Relaxed structures: Cmce Ga(111) on P63/mmc Nb4AlC3(0001)

4 cells of Ga(111) on 12 of Nb4AlC3(0001), with [10-1] along [11-20]; the film is strained by −0.6% and −0.9% in the plane and +0.8% along its normal. The learned potential PET-MAD placed the film on the substrate, for up to three pairs of terminations. DFT then relaxed up to 6 Å on each side of the interface, with the rest of the substrate held and the rest of the film rigid, and the same atoms of each slab alone.

The interface (Al12C36Ga64Nb48), relaxed in r2SCAN+rVV10:
160
Lattice="-6.2706 0 0 0 -16.2914 0 0 0 34.56" pbc="T T F"
Al -4.698 -15.389 6.533
Al -1.562 -15.389 6.533
Al -6.266 -12.674 6.533
Al -3.13 -12.674 6.533
Al -4.698 -9.959 6.533
Al -1.562 -9.959 6.533
Al -6.266 -7.244 6.533
Al -3.13 -7.244 6.533
Al -4.698 -4.529 6.533
Al -1.562 -4.529 6.533
Al -6.266 -1.813 6.533
Al -3.13 -1.813 6.533
Nb -4.705 -13.575 8.741
Nb -1.57 -13.575 8.741
Nb -3.138 -10.86 8.741
Nb -0.002 -10.86 8.741
Nb -4.705 -8.145 8.741
Nb -1.57 -8.145 8.741
Nb -3.138 -5.43 8.741
Nb -0.002 -5.43 8.741
Nb -4.705 -2.714 8.741
Nb -1.57 -2.714 8.741
Nb -3.138 0.001 8.741
Nb -0.002 0.001 8.741
C -3.137 -14.482 9.916
C -0.002 -14.482 9.916
C -4.705 -11.766 9.916
C -1.569 -11.766 9.916
C -3.137 -9.051 9.916
C -0.002 -9.051 9.916
C -4.705 -6.336 9.916
C -1.569 -6.336 9.916
C -3.137 -3.621 9.916
C -0.002 -3.621 9.916
C -4.705 -0.905 9.916
C -1.569 -0.905 9.916
Nb -4.705 -15.386 11.216
Nb -1.57 -15.386 11.216
Nb -3.138 -12.671 11.216
Nb -0.002 -12.671 11.216
Nb -4.705 -9.955 11.216
Nb -1.57 -9.955 11.216
Nb -3.138 -7.24 11.216
Nb -0.002 -7.24 11.216
Nb -4.705 -4.525 11.216
Nb -1.57 -4.525 11.216
Nb -3.138 -1.81 11.216
Nb -0.002 -1.81 11.216
C -4.705 -13.58 12.545
C -1.571 -13.582 12.544
C -6.269 -10.855 12.538
C -3.135 -10.857 12.537
C -4.702 -8.146 12.545
C -1.566 -8.141 12.545
C -3.137 -5.426 12.548
C -0.002 -5.427 12.548
C -4.707 -2.715 12.554
C -1.571 -2.714 12.553
C -3.138 -0.009 12.554
C -0.004 -0.01 12.554
Nb -6.269 -14.495 13.884
Nb -3.139 -14.493 13.883
Nb -4.702 -11.777 13.866
Nb -1.564 -11.757 13.871
Nb -3.13 -9.047 13.881
Nb -0.001 -9.047 13.887
Nb -4.703 -6.342 13.891
Nb -1.568 -6.34 13.886
Nb -3.138 -3.622 13.896
Nb -0.007 -3.62 13.896
Nb -4.704 -0.911 13.917
Nb -1.578 -0.906 13.911
C -6.252 -12.668 15.14
C -4.695 -9.947 15.15
C -4.704 -15.391 15.185
C -1.579 -15.392 15.188
C -3.149 -12.671 15.152
C -1.553 -9.957 15.164
C -3.122 -7.26 15.18
C -0.012 -7.248 15.189
C -4.717 -4.515 15.171
C -1.575 -4.507 15.191
C -3.139 -1.818 15.205
C -0.004 -1.814 15.193
Nb -1.56 -13.543 16.282
Nb -6.241 -10.87 16.327
Nb -3.125 -10.853 16.314
Nb -3.15 -5.443 16.316
Nb -0.015 -5.44 16.33
Nb -3.144 -16.279 16.399
Nb -4.711 -13.571 16.359
Nb -1.568 -8.171 16.376
Nb -4.699 -8.145 16.363
Nb -4.696 -2.743 16.39
Nb -1.561 -2.708 16.407
Nb -0.015 -0.002 16.37
Ga -1.677 -6.221 18.448
Ga -3.003 -13.915 18.521
Ga -1.587 -11.467 18.489
Ga -0.161 -13.818 18.632
Ga -6.002 -9.287 18.583
Ga -3.32 -9.214 18.577
Ga -4.805 -6.449 18.556
Ga -6.087 -1.772 18.622
Ga -4.809 -15.742 18.704
Ga -4.584 -11.716 18.651
Ga -3.344 -4.141 18.674
Ga -3.34 -1.679 18.717
Ga -1.547 -16.173 18.86
Ga -0.195 -4.196 18.866
Ga -1.429 -8.064 19.942
Ga -0.917 -12.436 20.666
Ga -2.355 -14.478 20.889
Ga -4.749 -5.234 20.862
Ga -3.034 -3.191 21.103
Ga -0.028 -1.224 21.097
Ga -4.779 -15.283 21.213
Ga -4.459 -12.644 21.153
Ga -3.273 -9.219 21.219
Ga -5.763 -8.786 21.461
Ga -0.923 -4.508 21.512
Ga -2.706 -0.713 21.591
Ga -1.392 -6.886 22.205
Ga -6.137 -11.001 22.382
Ga -2.533 -11.215 22.489
Ga -4.039 -6.968 22.524
Ga -5.271 -3.002 22.536
Ga -0.699 -15.349 22.593
Ga -2.861 -16.138 24.112
Ga -4.428 -12.065 24.112
Ga -5.996 -7.992 24.112
Ga -1.293 -3.92 24.112
Ga -5.498 -15.975 24.528
Ga -0.795 -11.902 24.528
Ga -2.363 -7.829 24.528
Ga -3.931 -3.756 24.528
Ga -1.236 -14.255 25.125
Ga -2.803 -10.183 25.125
Ga -4.371 -6.11 25.125
Ga -5.939 -2.037 25.125
Ga -3.829 -14.064 25.438
Ga -5.397 -9.991 25.438
Ga -0.694 -5.918 25.438
Ga -2.261 -1.845 25.438
Ga -5.833 -15.023 26.994
Ga -1.13 -10.95 26.994
Ga -2.698 -6.877 26.994
Ga -4.265 -2.804 26.994
Ga -2.356 -14.736 27.736
Ga -3.924 -10.663 27.736
Ga -5.492 -6.59 27.736
Ga -0.789 -2.517 27.736
Ga -4.244 -13.095 27.902
Ga -5.811 -9.022 27.902
Ga -1.109 -4.949 27.902
Ga -2.676 -0.876 27.902
Ga -0.573 -13.012 28.172
Ga -2.14 -8.939 28.172
Ga -3.708 -4.866 28.172
Ga -5.276 -0.793 28.172

The strained slab of Cmce Ga(111) alone (Ga64), relaxed in r2SCAN+rVV10:
64
Lattice="-6.2706 0 0 0 -16.2914 0 0 0 24" pbc="T T F"
Ga -4.828 -14.334 6.973
Ga -1.687 -6.193 7.008
Ga -1.022 -14.224 7.644
Ga -4.158 -6.08 7.644
Ga -3.011 -12.716 7.769
Ga -6.141 -4.564 7.768
Ga -2.628 -10.274 7.923
Ga -5.762 -2.125 7.919
Ga -6.21 -10.318 7.957
Ga -4.475 -8.486 8.019
Ga -3.078 -2.158 7.959
Ga -1.336 -0.339 8.014
Ga -4.253 -16.256 8.487
Ga -1.105 -8.126 8.496
Ga -5.553 -12.54 8.708
Ga -2.422 -4.38 8.709
Ga -1.424 -13.299 10.126
Ga -4.557 -5.153 10.126
Ga -2.998 -9.16 10.286
Ga -6.133 -1.015 10.286
Ga -5.607 -8.963 10.593
Ga -2.472 -0.816 10.588
Ga -3.978 -13.083 10.693
Ga -0.845 -4.937 10.688
Ga -4.444 -15.46 11.072
Ga -6.001 -11.373 11.056
Ga -1.309 -7.313 11.074
Ga -2.866 -3.224 11.061
Ga -0.795 -15.187 11.605
Ga -2.344 -11.175 11.569
Ga -3.929 -7.04 11.605
Ga -5.48 -3.03 11.568
Ga -2.811 -16.191 13.139
Ga -4.378 -12.119 13.139
Ga -5.946 -8.046 13.139
Ga -1.243 -3.973 13.139
Ga -5.448 -16.028 13.555
Ga -0.746 -11.955 13.555
Ga -2.313 -7.882 13.555
Ga -3.881 -3.809 13.555
Ga -1.186 -14.309 14.152
Ga -2.753 -10.236 14.152
Ga -4.321 -6.163 14.152
Ga -5.889 -2.09 14.152
Ga -3.779 -14.117 14.466
Ga -5.347 -10.044 14.466
Ga -0.644 -5.971 14.466
Ga -2.212 -1.899 14.466
Ga -5.783 -15.076 16.021
Ga -1.08 -11.003 16.021
Ga -2.648 -6.931 16.021
Ga -4.215 -2.858 16.021
Ga -2.306 -14.789 16.763
Ga -3.874 -10.716 16.763
Ga -5.442 -6.643 16.763
Ga -0.739 -2.571 16.763
Ga -4.194 -13.148 16.93
Ga -5.762 -9.075 16.93
Ga -1.059 -5.002 16.93
Ga -2.626 -0.929 16.93
Ga -0.523 -13.065 17.199
Ga -2.091 -8.992 17.199
Ga -3.658 -4.92 17.199
Ga -5.226 -0.847 17.199
